Relaxed point defects in YSi2 (P6/mmm)

Each is one defect in a periodic cell, named by the atoms that it adds and removes. Nearby atoms may have rearranged, and its site needn't be the most stable one. Unless it was free, the lattice is the bulk crystal's, which may come from another functional.

Sb in place of one Y atom (SbSi32Y15), relaxed in r2SCAN:
48
Lattice="-6.0985 3.521 -8.0045 2.0328 -10.5629 0 4.0657 -21.1258 16.009" pbc="T T T"
Si -4.05 -4.66 -6.04
Si -4.057 -2.329 -5.986
Y -2.033 -3.521 -4.002
Y -4.06 0.01 -4.002
Si -2.044 -12.927 -2.019
Si 0.013 -9.397 -1.954
Si -2.01 -8.229 -2.011
Si -2.046 -5.884 -2.03
Si -4.073 -4.714 -2.03
Si -2.055 -1.205 -1.965
Y -2.049 -10.572 0
Y -0.001 -7.023 0
Y -2.06 -3.568 0
Sb 0 0 0
Si -0.013 -16.447 2.03
Si -2.04 -15.277 2.03
Si -2.044 -12.927 2.019
Si 2.017 -12.945 1.965
Si -0.022 -11.768 1.965
Si 0.013 -9.397 1.954
Si -2.01 -8.229 2.011
Si -0.009 -4.713 2.019
Y 0 -14.084 4.002
Y -2.027 -10.553 4.002
Y 2.033 -10.563 3.988
Y -0.006 -7.052 4.002
Si 0.009 -23.455 5.986
Si 2.01 -19.939 5.993
Si 0.022 -16.4 6.04
Si -2.017 -15.223 6.04
Si 2.044 -15.241 5.986
Si 2.04 -12.891 5.975
Si 0.013 -11.721 5.975
Si -0.013 -18.771 6.05
Y 0.001 -21.144 8.004
Y 2.049 -17.596 8.004
Y 0.027 -14.037 8.004
Y 2.033 -10.563 8.004
Si 2.055 -26.963 9.969
Si 4.073 -23.454 10.034
Si 2.046 -22.284 10.034
Si 2.01 -19.939 10.016
Si -0.013 -18.771 9.959
Si 2.044 -15.241 10.023
Y 4.066 -21.126 12.021
Y 2.027 -17.615 12.007
Si 4.057 -25.838 13.99
Si 4.05 -23.508 14.044

Sb in place of one Si atom (SbSi31Y16), relaxed in r2SCAN:
48
Lattice="-6.0985 3.521 -8.0045 2.0328 -10.5629 0 4.0657 -21.1258 16.009" pbc="T T T"
Sb -4.259 -4.583 -6.003
Si -3.821 -2.025 -6.003
Y -4.003 0.032 -3.972
Si -2.12 -5.818 -2.089
Si -2.018 -12.87 -2.024
Si -0.028 -9.422 -1.979
Si -2.014 -8.169 -2.006
Si -4.147 -4.648 -2.025
Si -1.965 -1.213 -2.001
Y -0.115 -6.975 -0.076
Y -2.03 -10.633 -0.031
Y -4.024 -6.992 -0.043
Y -2.055 -3.582 -0.043
Y -0.044 -0.098 0.002
Si -0.056 -16.399 2.001
Si -2.066 -15.238 2.001
Si 2.086 -13.037 2.001
Si -2.13 -12.928 2.001
Si 0.005 -12.021 2.001
Si -0.156 -9.762 2.001
Si -1.919 -8.189 2.001
Si 0.034 -4.806 2.001
Y -1.991 -17.555 4.046
Y -0.022 -14.145 4.046
Y 1.989 -10.661 4
Y -2.03 -10.633 4.033
Y 1.918 -17.538 4.078
Si 0.015 -23.433 6.026
Si 2.005 -19.985 5.981
Si 0.019 -18.732 6.008
Si 2.002 -15.297 6.008
Si -2.114 -15.211 6.027
Si 2.103 -12.951 6.003
Si 0.068 -11.776 6.003
Si -0.087 -16.381 6.091
Y 0.063 -21.093 7.974
Y 1.98 -17.574 7.992
Y 0.063 -13.996 8.007
Si 2.083 -27.023 10.006
Si 4.202 -23.456 10.006
Si 2.281 -22.161 10.006
Si 2 -19.859 10.006
Si -0.046 -18.77 10.006
Si 2.003 -15.222 10.006
Y 4.012 -28.137 12.019
Y 2.096 -24.559 12.004
Si 4.034 -25.86 14.003
Si 4.136 -23.514 14.008

Ge in place of one Y atom (GeSi32Y15), relaxed in r2SCAN:
48
Lattice="-6.0985 3.521 -8.0045 2.0328 -10.5629 0 4.0657 -21.1258 16.009" pbc="T T T"
Si -4.066 -4.705 -6.071
Si -4.072 -2.364 -5.986
Y -2.033 -3.521 -4.002
Y -4.063 0.005 -4.002
Si -2.021 -12.896 -2.019
Si -2.038 -8.213 -2.013
Si -2.03 -5.862 -2.028
Si -4.062 -4.69 -2.028
Si -0.013 -9.382 -1.945
Si -2.024 -1.168 -1.934
Y -2.067 -10.563 0
Y -0.017 -7.012 0
Y -2.045 -3.542 0
Ge 0 0 0
Si 2.033 -12.9 1.934
Si 0.008 -11.731 1.934
Si -0.013 -9.382 1.945
Si 0.002 -16.425 2.028
Si -2.029 -15.252 2.028
Si -2.021 -12.896 2.019
Si -2.038 -8.213 2.013
Si 0.006 -4.678 2.019
Y 0 -14.084 4.002
Y -2.03 -10.557 4.002
Y 2.033 -10.563 3.984
Y -0.003 -7.047 4.002
Si -0.006 -23.49 5.986
Si 2.038 -19.955 5.992
Si 2.021 -15.271 5.986
Si 2.029 -12.915 5.976
Si -0.002 -11.742 5.976
Si 0.013 -18.786 6.06
Si -0.008 -16.437 6.071
Si -2.033 -15.268 6.071
Y 0.017 -21.156 8.004
Y 2.067 -17.604 8.004
Y 0.012 -14.063 8.004
Y 2.033 -10.563 8.004
Si 2.024 -27 9.938
Si 0.013 -18.786 9.949
Si 4.062 -23.478 10.033
Si 2.03 -22.305 10.033
Si 2.038 -19.955 10.017
Si 2.021 -15.271 10.023
Y 4.066 -21.126 12.025
Y 2.03 -17.61 12.007
Si 4.072 -25.803 13.99
Si 4.066 -23.463 14.075

Ge in place of one Si atom (GeSi31Y16), relaxed in r2SCAN:
48
Lattice="-6.0985 3.521 -8.0045 2.0328 -10.5629 0 4.0657 -21.1258 16.009" pbc="T T T"
Ge -4.051 -4.703 -6.003
Si -4.073 -2.282 -6.003
Y -2.036 -10.557 -3.999
Si -2.035 -12.906 -2.004
Si -0.005 -9.389 -1.998
Si -2.028 -8.213 -2
Si -2.037 -5.866 -2.007
Si -4.066 -4.694 -2.01
Si -2.029 -1.176 -2.001
Y -2.039 -10.563 -0.003
Y -4.066 -7.038 -0.006
Y -0.018 -7.032 -0.01
Y -2.036 -3.523 -0.006
Si -0.002 -16.43 2.001
Si -2.027 -15.261 2.001
Si -2.039 -12.913 2.001
Si 2.025 -12.909 2.001
Si -0.003 -11.751 2.001
Si -0.06 -9.416 2.001
Si -2.044 -8.208 2.001
Si -0.012 -4.689 2.001
Y -0.007 -21.126 4.006
Y -2.033 -17.601 4.008
Y 2.015 -17.595 4.012
Y -0.003 -14.086 4.008
Y 2.034 -10.587 4.016
Si -0.003 -23.469 6.007
Si 2.028 -19.952 6
Si 0.005 -18.776 6.003
Si -0.004 -16.429 6.009
Si -2.033 -15.257 6.012
Si 2.033 -15.263 6.003
Si 2.034 -12.911 6.003
Si 0.004 -11.739 6.003
Y -0.004 -21.12 8.001
Y 2.042 -17.61 8
Y 0.021 -14.073 7.991
Si 2.101 -27.034 10.006
Si 4.06 -23.467 10.006
Si 2.043 -22.29 10.006
Si 2.032 -19.945 10.006
Si 0 -18.796 10.006
Si 2.048 -15.249 10.006
Y 2.054 -24.635 12.021
Y 2.042 -17.61 12.012
Si 4.066 -25.826 14.009
Si 4.067 -23.474 14.008
Y 4.067 -21.15 15.995

In in place of one Y atom (InSi32Y15), relaxed in r2SCAN:
48
Lattice="-6.0985 3.521 -8.0045 2.0328 -10.5629 0 4.0657 -21.1258 16.009" pbc="T T T"
Si -4.064 -4.687 -6.036
Si -4.067 -2.352 -5.983
Y -2.033 -3.521 -4.002
Y -4.068 -0.004 -4.002
Si -2.03 -12.907 -2.021
Si -0.02 -9.378 -1.993
Si -2.039 -8.212 -2.005
Si -2.032 -5.863 -2.018
Si -4.062 -4.691 -2.018
Si -2.039 -1.178 -1.969
Y -2.055 -10.565 0
Y -0.01 -7.022 0
Y -2.04 -3.533 0
In 0 0 0
Si 0.001 -16.426 2.018
Si -2.029 -15.254 2.018
Si -2.03 -12.907 2.021
Si 2.032 -12.918 1.969
Si -0.006 -11.741 1.969
Si -0.02 -9.378 1.993
Si -2.039 -8.212 2.005
Si 0.001 -4.69 2.021
Y 0 -14.084 4.002
Y -2.035 -10.567 4.002
Y 2.033 -10.563 4.014
Y 0.003 -7.038 4.002
Si -0.001 -23.478 5.983
Si 2.039 -19.956 6
Si 0.02 -18.79 6.012
Si 0.006 -16.426 6.036
Si -2.032 -15.25 6.036
Si 2.03 -15.261 5.983
Si 2.029 -12.913 5.986
Si -0.001 -11.742 5.986
Y 0.01 -21.146 8.004
Y 2.055 -17.603 8.004
Y 0.007 -14.072 8.004
Y 2.033 -10.563 8.004
Si 2.039 -26.989 9.973
Si 4.062 -23.476 10.023
Si 2.032 -22.305 10.023
Si 2.039 -19.956 10.009
Si 0.02 -18.79 9.997
Si 2.03 -15.261 10.026
Y 4.066 -21.126 11.995
Y 2.035 -17.6 12.007
Si 4.067 -25.816 13.988
Si 4.064 -23.48 14.04

In in place of one Si atom (InSi31Y16), relaxed in r2SCAN:
48
Lattice="-6.0985 3.521 -8.0045 2.0328 -10.5629 0 4.0657 -21.1258 16.009" pbc="T T T"
In -4.059 -4.698 -6.003
Si -4.001 -2.19 -6.003
Y -2.015 -10.571 -3.973
Si -4.089 -4.681 -2.093
Si -2.029 -12.898 -2.004
Si -0.008 -9.399 -1.998
Si -2.025 -8.202 -1.997
Si -2.059 -5.853 -2.048
Si -2.005 -1.19 -2.001
Y -0.092 -6.989 -0.059
Y -2.017 -10.574 -0.029
Y -4.058 -7.003 -0.035
Y -2.063 -3.547 -0.035
Y -0.012 -0.122 -0.031
Si -0.09 -16.379 2.001
Si -2.088 -15.226 2.001
Si 2.015 -13.028 2.001
Si -2.09 -12.89 2.001
Si 0.01 -11.854 2.001
Si -0.104 -9.524 2.001
Si -1.976 -8.137 2.001
Si -0.039 -4.783 2.001
Y 0.016 -21.137 4.031
Y -2.025 -17.566 4.037
Y -0.03 -14.11 4.037
Y 2.021 -10.685 4.033
Y 1.941 -17.552 4.061
Si 0.004 -23.461 6.006
Si 2.025 -19.962 6.001
Si 0.008 -18.765 5.999
Si 2.025 -15.271 5.999
Si 2.059 -12.925 6.003
Si 0.028 -11.753 6.003
Si -0.026 -16.416 6.051
Si -2.056 -15.244 6.095
Y 0.018 -21.134 7.976
Y 2.021 -17.598 7.973
Y 0.1 -14.012 7.973
Si 2.181 -27.08 10.006
Si 4.159 -23.398 10.006
Si 2.14 -22.25 10.006
Si 1.987 -19.913 10.006
Si -0.079 -18.839 10.006
Si 2.046 -15.159 10.006
Y 4.054 -28.161 12.038
Y 2.133 -24.575 12.038
Si 4.058 -25.834 14.012
Si 4.091 -23.488 14.008

As in place of one Y atom (AsSi32Y15), relaxed in r2SCAN:
48
Lattice="-6.0985 3.521 -8.0045 2.0328 -10.5629 0 4.0657 -21.1258 16.009" pbc="T T T"
Si -4.031 -4.649 -6.125
Si -4.047 -2.318 -5.973
Y -2.033 -3.521 -4.002
Y -4.057 0.015 -4.002
Si -2.058 -5.91 -2.056
Si -4.089 -4.737 -2.056
Si -2.049 -12.942 -2.032
Si -1.957 -8.259 -2.021
Si -2.056 -1.226 -1.879
Si 0.091 -9.442 -1.825
Y -2.099 -10.58 0
Y -0.018 -6.976 0
Y -2.102 -3.641 0
As 0 0 0
Si 0.091 -9.442 1.825
Si 1.999 -12.956 1.879
Si -0.023 -11.789 1.879
Si -2.049 -12.942 2.032
Si -1.957 -8.259 2.021
Si -0.019 -4.724 2.032
Si -0.025 -16.473 2.056
Si -2.056 -15.3 2.056
Y 2.033 -10.563 3.945
Y 0 -14.084 4.002
Y -2.024 -10.548 4.002
Y -0.009 -7.057 4.002
Si 2.056 -12.868 5.948
Si 0.025 -11.695 5.948
Si 0.019 -23.443 5.973
Si 1.957 -19.908 5.984
Si 2.049 -15.226 5.973
Si 0.023 -16.378 6.125
Si -1.999 -15.211 6.125
Si -0.091 -18.726 6.179
Y 0.018 -21.192 8.004
Y 2.099 -17.588 8.004
Y 0.069 -13.964 8.004
Y 2.033 -10.563 8.004
Si -0.091 -18.726 9.83
Si 2.056 -26.941 9.884
Si 1.957 -19.908 10.025
Si 2.049 -15.226 10.036
Si 4.089 -23.43 10.061
Si 2.058 -22.258 10.061
Y 2.024 -17.62 12.007
Y 4.066 -21.126 12.064
Si 4.047 -25.85 13.977
Si 4.031 -23.519 14.13

As in place of one Si atom (AsSi31Y16), relaxed in r2SCAN:
48
Lattice="-6.0985 3.521 -8.0045 2.0328 -10.5629 0 4.0657 -21.1258 16.009" pbc="T T T"
As -3.835 -4.828 -6.003
Si -4.159 -2.275 -6.003
Y -2.088 -10.533 -3.989
Y -4.056 -7.048 -3.993
Si -2.053 -12.936 -2.015
Si 0.012 -9.359 -1.987
Si -2.05 -8.241 -2.003
Si -1.973 -5.903 -1.998
Si -4.004 -4.73 -2.015
Si -2.092 -1.139 -2.001
Y -2.086 -10.53 -0.013
Y 0.016 -7.051 0.004
Y -2.037 -3.507 -0.014
Si 0.083 -16.479 2.001
Si -1.935 -15.314 2.001
Si -2.033 -12.976 2.001
Si 1.947 -12.807 2.001
Si -0.091 -11.676 2.001
Si -0.109 -9.345 2.001
Si -2.149 -8.245 2.001
Si -0.032 -4.58 2.001
Y -0.053 -21.093 4.015
Y -0.004 -14.07 4.016
Y 0.016 -7.051 3.998
Si -0.02 -23.499 6.017
Si 2.045 -19.922 5.989
Si -0.018 -18.804 6.005
Si 0.059 -16.465 6
Si -1.971 -15.293 6.017
Si 2.046 -15.23 6.005
Si 1.976 -12.878 6.003
Si -0.06 -11.702 6.003
Y -0.055 -21.096 7.992
Y -2.023 -17.611 7.995
Y 2.108 -17.648 7.98
Y 0.01 -14.089 7.995
Y 2.019 -10.567 7.99
Si 2.283 -27.138 10.006
Si 3.933 -23.451 10.006
Si 1.935 -22.251 10.006
Si 2.09 -19.92 10.006
Si 0.006 -18.867 10.006
Si 2.113 -15.218 10.006
Y 2.043 -24.652 12.016
Y 4.052 -21.13 12.021
Y 2.108 -17.648 12.032
Si 4.079 -25.793 14.006
Si 4.009 -23.441 14.008

Ir in place of one Y atom (IrSi32Y15), relaxed in r2SCAN:
48
Lattice="-6.0985 3.521 -8.0045 2.0328 -10.5629 0 4.0657 -21.1258 16.009" pbc="T T T"
Si -4.173 -4.902 -6.396
Si -4.141 -2.512 -5.986
Y -2.033 -3.521 -4.002
Y -4.052 0.024 -4.002
Si -2.219 -8.108 -2.074
Si -1.964 -5.758 -2.065
Si -4.004 -4.58 -2.065
Si -1.928 -12.762 -2.018
Si -0.224 -9.26 -1.93
Si -1.907 -0.978 -1.608
Y -2.24 -10.503 0
Y -0.156 -6.892 0
Y -2.026 -3.509 0
Ir 0 0 0
Si 2.14 -12.703 1.608
Si 0.126 -11.54 1.608
Si -0.224 -9.26 1.93
Si -1.928 -12.762 2.018
Si 0.076 -4.53 2.018
Si 0.068 -16.321 2.065
Si -1.972 -15.143 2.065
Si -2.219 -8.108 2.074
Y 2.033 -10.563 3.842
Y 0 -14.084 4.002
Y -2.019 -10.539 4.002
Y -0.014 -7.066 4.002
Si 2.219 -20.06 5.931
Si 1.972 -13.025 5.94
Si -0.068 -11.847 5.94
Si -0.076 -23.638 5.986
Si 1.928 -15.405 5.986
Si 0.224 -18.908 6.075
Si -0.126 -16.627 6.396
Si -2.14 -15.464 6.396
Y 0.156 -21.275 8.004
Y 2.24 -17.665 8.004
Y -0.007 -14.096 8.004
Y 2.033 -10.563 8.004
Si 1.907 -27.19 9.613
Si 0.224 -18.908 9.934
Si 1.928 -15.405 10.023
Si 4.004 -23.587 10.069
Si 1.964 -22.41 10.069
Si 2.219 -20.06 10.078
Y 2.019 -17.629 12.007
Y 4.066 -21.126 12.167
Si 4.141 -25.656 13.991
Si 4.173 -23.266 14.401

Ir in place of one Si atom (IrSi31Y16), relaxed in r2SCAN:
48
Lattice="-6.0985 3.521 -8.0045 2.0328 -10.5629 0 4.0657 -21.1258 16.009" pbc="T T T"
Ir -4.078 -4.687 -6.003
Si -4.04 -2.383 -6.003
Y -2.016 -10.554 -3.989
Y -2.019 -3.502 -3.959
Si -2.029 -12.9 -2.01
Si -0.007 -9.398 -1.992
Si -2.028 -8.205 -1.994
Si -2.049 -5.859 -2.022
Si -4.082 -4.685 -2.014
Si -2.005 -1.19 -2.001
Y -2.032 -10.582 -0.013
Y -4.06 -7.018 -0.011
Y -0.021 -7.03 -0.046
Y -2.051 -3.538 -0.011
Si 0.046 -16.458 2.001
Si -1.977 -15.29 2.001
Si -2.085 -12.943 2.001
Si 2.018 -12.889 2.001
Si -0.047 -11.759 2.001
Si 0.044 -9.394 2.001
Si -2.022 -8.255 2.001
Si 0.039 -4.684 2.001
Y 0.001 -21.145 4.016
Y -2.027 -17.581 4.013
Y 2.012 -17.593 4.048
Y -0.018 -14.101 4.013
Y 2.024 -10.584 4.046
Si 0.004 -23.463 6.012
Si 2.026 -19.96 5.995
Si 0.004 -18.768 5.997
Si -0.016 -16.422 6.024
Si 2.026 -15.267 5.997
Si -2.049 -15.248 6.016
Si 2.053 -12.922 6.003
Si 0.028 -11.752 6.003
Y 0.017 -21.117 7.991
Y 2.033 -17.605 7.99
Y 0.014 -14.065 7.961
Si 1.979 -26.963 10.006
Si 4.04 -23.471 10.006
Si 2.029 -22.247 10.006
Si 2.035 -19.891 10.006
Si 0.004 -18.758 10.006
Si 2.018 -15.271 10.006
Y 4.066 -28.168 12.021
Si 4.058 -25.83 14.015
Si 4.086 -23.485 14.008
Y 4.057 -21.147 15.965

Ga in place of one Y atom (GaSi32Y15), relaxed in r2SCAN:
48
Lattice="-6.0985 3.521 -8.0045 2.0328 -10.5629 0 4.0657 -21.1258 16.009" pbc="T T T"
Si -4.074 -4.718 -6.067
Si -4.079 -2.376 -5.984
Y -2.033 -3.521 -4.002
Y -4.067 -0.002 -4.002
Si -2.014 -12.884 -2.02
Si -0.035 -9.369 -1.968
Si -2.056 -8.202 -2.01
Si -2.022 -5.848 -2.021
Si -4.054 -4.676 -2.021
Si -2.017 -1.155 -1.938
Y -2.077 -10.556 0
Y -0.028 -7.008 0
Y -2.032 -3.519 0
Ga 0 0 0
Si 2.041 -12.887 1.938
Si 0.016 -11.718 1.938
Si 0.01 -16.411 2.021
Si -2.021 -15.239 2.021
Si -2.014 -12.884 2.02
Si -0.035 -9.369 1.968
Si -2.056 -8.202 2.01
Si 0.013 -4.666 2.02
Y 0 -14.084 4.002
Y -2.034 -10.565 4.002
Y 2.033 -10.563 4.003
Y 0.001 -7.039 4.002
Si -0.013 -23.502 5.984
Si 2.056 -19.966 5.994
Si 0.035 -18.798 6.037
Si 2.014 -15.283 5.984
Si 2.021 -12.929 5.984
Si -0.01 -11.756 5.984
Si -0.016 -16.45 6.067
Si -2.041 -15.281 6.067
Y 0.028 -21.16 8.004
Y 2.077 -17.612 8.004
Y -0.001 -14.085 8.004
Y 2.033 -10.563 8.004
Si 2.017 -27.013 9.942
Si 4.054 -23.492 10.025
Si 2.022 -22.319 10.025
Si 2.056 -19.966 10.015
Si 0.035 -18.798 9.972
Si 2.014 -15.283 10.025
Y 4.066 -21.126 12.006
Y 2.034 -17.602 12.007
Si 4.079 -25.791 13.989
Si 4.074 -23.45 14.071

Ga in place of one Si atom (GaSi31Y16), relaxed in r2SCAN:
48
Lattice="-6.0985 3.521 -8.0045 2.0328 -10.5629 0 4.0657 -21.1258 16.009" pbc="T T T"
Ga -4.069 -4.693 -6.003
Si -4.042 -2.311 -6.003
Y -4.046 -0.019 -3.992
Si -2.027 -12.895 -1.997
Si -0.01 -9.402 -2.005
Si -2.023 -8.202 -1.998
Si -2.062 -5.851 -2.017
Si -4.093 -4.679 -2.041
Si -2.001 -1.192 -2.001
Y -2.007 -10.571 -0.01
Y -4.067 -7.025 -0.013
Y -0.051 -7.013 -0.032
Y -2.048 -3.528 -0.013
Si -0.067 -16.393 2.001
Si -2.083 -15.228 2.001
Si 2.045 -12.978 2.001
Si -2.054 -12.88 2.001
Si 0.035 -11.784 2.001
Si -0.019 -9.428 2.001
Si -1.991 -8.17 2.001
Si -0.019 -4.753 2.001
Y -2.034 -17.588 4.015
Y 1.982 -17.576 4.035
Y -0.016 -14.091 4.015
Y -2.007 -10.571 4.012
Y 2.031 -10.616 4.024
Si 0.006 -23.458 5.999
Si 2.023 -19.965 6.007
Si 0.01 -18.765 6
Si -0.03 -16.414 6.019
Si 2.026 -15.273 6
Si -2.06 -15.242 6.043
Si 2.059 -12.925 6.003
Si 0.032 -11.755 6.003
Y 0.02 -21.144 7.994
Y 2.009 -17.591 7.994
Y 0.045 -14.056 7.982
Si 2.054 -27.006 10.006
Si 4.131 -23.45 10.006
Si 2.092 -22.306 10.006
Si 1.996 -19.949 10.006
Si -0.031 -18.788 10.006
Si 2.025 -15.226 10.006
Y 4.042 -28.154 12.017
Y 2.078 -24.619 12.029
Si 4.059 -25.836 14.011
Si 4.092 -23.488 14.008
Y 4.064 -21.179 15.987
